Relaxed structures: Pm-3m ZrRu(100) on P4/nmm WO3(001)

5 cells of ZrRu(100) on 2 of WO3(001), with [02-1] along [110]; the film is strained by +3.1% and +3.1% in the plane and −1.0% along its normal. The learned potential PET-MAD placed the film on the substrate, for up to three pairs of terminations. DFT then relaxed up to 6 Å on each side of the interface, with the rest of the substrate held and the rest of the film rigid, and the same atoms of each slab alone.

The interface (72 O, 20 Ru, 24 W and 20 Zr atoms), relaxed in r2SCAN+rVV10:
136
Lattice="5.3025 5.3025 0 -5.3025 5.3025 0 0 0 50.4" pbc="T T F"
O 0 2.65 7.579
O 0 7.953 7.579
W 0.006 2.653 9.264
W 0.006 7.955 9.264
O -3.957 4.006 9.529
O -1.36 3.998 9.529
O 1.346 4.006 9.529
O 3.942 3.998 9.529
O -3.952 6.601 9.539
O -1.353 6.601 9.54
O 1.351 6.601 9.539
O 3.949 6.601 9.54
W -2.647 5.304 9.955
W 2.656 5.304 9.955
O -0.003 2.655 11.587
O -0.003 7.958 11.587
O -2.65 5.3 11.673
O 2.653 5.3 11.673
W 0 2.651 13.341
W 0 7.954 13.341
O -1.326 1.326 13.598
O 1.326 1.326 13.598
O -3.977 3.977 13.598
O -1.326 3.977 13.598
O 1.326 3.977 13.598
O 3.977 3.977 13.598
O -1.326 6.628 13.598
O 1.326 6.628 13.598
W -2.651 5.303 13.854
W 2.651 5.303 13.854
O 0 2.651 15.509
O 0 7.954 15.509
O -2.651 5.303 15.608
O 2.651 5.303 15.608
W 0 2.651 17.262
W 0 7.954 17.262
O -1.326 1.326 17.518
O 1.326 1.326 17.518
O -3.977 3.977 17.518
O -1.326 3.977 17.518
O 1.326 3.977 17.518
O 3.977 3.977 17.518
O -1.326 6.628 17.518
O 1.326 6.628 17.518
W -2.651 5.303 17.775
W 2.651 5.303 17.775
O 0 2.651 19.429
O 0 7.954 19.429
O -2.651 5.303 19.528
O 2.651 5.303 19.528
W 0 2.651 21.182
W 0 7.954 21.182
O -1.326 1.326 21.439
O 1.326 1.326 21.439
O -3.977 3.977 21.439
O -1.326 3.977 21.439
O 1.326 3.977 21.439
O 3.977 3.977 21.439
O -1.326 6.628 21.439
O 1.326 6.628 21.439
W -2.651 5.303 21.695
W 2.651 5.303 21.695
O 0 2.651 23.349
O 0 7.954 23.349
O -2.651 5.303 23.448
O 2.651 5.303 23.448
W 0 2.651 25.102
W 0 7.954 25.102
O -1.326 1.326 25.359
O 1.326 1.326 25.359
O -3.977 3.977 25.359
O -1.326 3.977 25.359
O 1.326 3.977 25.359
O 3.977 3.977 25.359
O -1.326 6.628 25.359
O 1.326 6.628 25.359
W -2.617 5.306 25.452
W 2.653 5.3 25.488
O -0.331 2.925 27.313
O -2.334 5.441 27.285
O 2.696 5.27 27.462
O -0.337 7.526 27.454
O -4.088 4.216 28.553
O 1.401 1.79 28.725
W -2.837 5.664 29.041
W 0.222 8.106 29.008
W -0.195 2.907 29.053
W 2.748 5.304 29.296
O -1.072 1.291 29.605
O 1.591 6.91 29.556
O 1.123 4.186 29.691
O -1.663 4.033 29.763
O -1.182 9.174 29.794
O -1.53 6.584 30.091
O -3.834 5.529 30.688
O 2.833 5.318 31.392
Zr -0.245 0.725 31.633
Zr -1.191 7.995 31.677
Zr -2.124 4.915 31.788
Zr 1.773 7.171 31.771
Zr 1.059 3.869 31.865
Ru -1.163 2.842 33.366
Ru -0.093 6.02 33.377
Ru -3.297 7.134 33.418
Ru 0.903 9.192 33.394
Ru 3.044 5.003 33.528
Zr -0.114 0.736 34.975
Zr -2.259 4.976 35.018
Zr 2.002 7.111 35.026
Zr -1.192 8.177 35.011
Zr 0.94 3.913 35.066
Ru -1.19 2.85 36.576
Ru 3.064 4.973 36.592
Ru -0.125 6.029 36.575
Ru -3.3 7.085 36.586
Ru 0.936 9.226 36.585
Zr -0.121 0.73 38.233
Zr 0.939 3.911 38.233
Zr -2.242 4.972 38.233
Zr 1.999 7.093 38.233
Zr -1.182 8.153 38.233
Ru -1.182 2.847 39.765
Ru 3.059 4.968 39.765
Ru -0.122 6.028 39.765
Ru -3.304 7.089 39.765
Ru 0.938 9.21 39.765
Zr -0.121 0.724 41.499
Zr 0.94 3.905 41.499
Zr -2.242 4.966 41.499
Zr 2 7.087 41.499
Zr -1.181 8.147 41.499
Ru -1.181 2.842 42.697
Ru 3.061 4.963 42.697
Ru -0.121 6.024 42.697
Ru -3.302 7.084 42.697
Ru 0.94 9.205 42.697

The strained slab of Pm-3m ZrRu(100) alone (20 Ru and 20 Zr atoms), relaxed in r2SCAN+rVV10:
40
Lattice="5.3025 5.3025 0 -5.3025 5.3025 0 0 0 24" pbc="T T F"
Zr -0.108 0.675 6.634
Zr 0.953 3.857 6.634
Zr -2.229 4.919 6.634
Zr 2.014 7.039 6.634
Zr -1.168 8.099 6.634
Ru -1.169 2.796 8.039
Ru 3.075 4.918 8.039
Ru -0.109 5.977 8.039
Ru -3.291 7.04 8.038
Ru 0.954 9.158 8.039
Zr -0.108 0.676 9.759
Zr 0.952 3.857 9.759
Zr -2.229 4.918 9.759
Zr 2.013 7.039 9.759
Zr -1.169 8.099 9.758
Ru -1.169 2.798 11.276
Ru 3.073 4.919 11.276
Ru -0.109 5.979 11.276
Ru -3.29 7.04 11.276
Ru 0.952 9.161 11.276
Zr -0.109 0.679 12.948
Zr 0.952 3.861 12.948
Zr -2.229 4.921 12.948
Zr 2.012 7.042 12.948
Zr -1.169 8.102 12.948
Ru -1.17 2.796 14.48
Ru 3.072 4.917 14.48
Ru -0.109 5.977 14.48
Ru -3.291 7.038 14.48
Ru 0.951 9.159 14.48
Zr -0.108 0.673 16.214
Zr 0.953 3.854 16.214
Zr -2.229 4.915 16.214
Zr 2.013 7.036 16.214
Zr -1.168 8.097 16.214
Ru -1.168 2.791 17.412
Ru 3.074 4.912 17.412
Ru -0.108 5.973 17.412
Ru -3.289 7.033 17.412
Ru 0.953 9.154 17.412
